Relaxed crystal structures

SrCuSeF (P4/nmm), relaxed in r2SCAN:
{"group": "P4/nmm", "origin": 2, "cell": {"a": 4.05, "c": 8.846}, "sites": [["Sr", "2c", 0.25, 0.25, 0.3392], ["Cu", "2a", 0.75, 0.25, 0], ["Se", "2c", 0.25, 0.25, 0.8318], ["F", "2b", 0.75, 0.25, 0.5]]}

CdAl4P4Se (R3m), relaxed in r2SCAN:
{"group": "R3m", "cell": {"a": 3.923, "c": 49.153}, "sites": [["Cd", "3a", 0, 0, 0], ["Al", "3a", 0, 0, 0.1938], ["Al", "3a", 0, 0, 0.3992], ["Al", "3a", 0, 0, 0.5909], ["Al", "3a", 0, 0, 0.7965], ["P", "3a", 0, 0, 0.0507], ["P", "3a", 0, 0, 0.2423], ["P", "3a", 0, 0, 0.4477], ["P", "3a", 0, 0, 0.845], ["Se", "3a", 0, 0, 0.6396]]}

CdAl4P4Se (I-4), relaxed in r2SCAN:
{"group": "I-4", "cell": {"a": 8.845, "c": 5.604}, "sites": [["Cd", "2a", 0, 0, 0], ["Se", "2c", 0, 0.5, 0.25], ["Al", "8g", 0.208, 0.3957, 0.9811], ["P", "8g", 0.2089, 0.893, 0.2682]]}
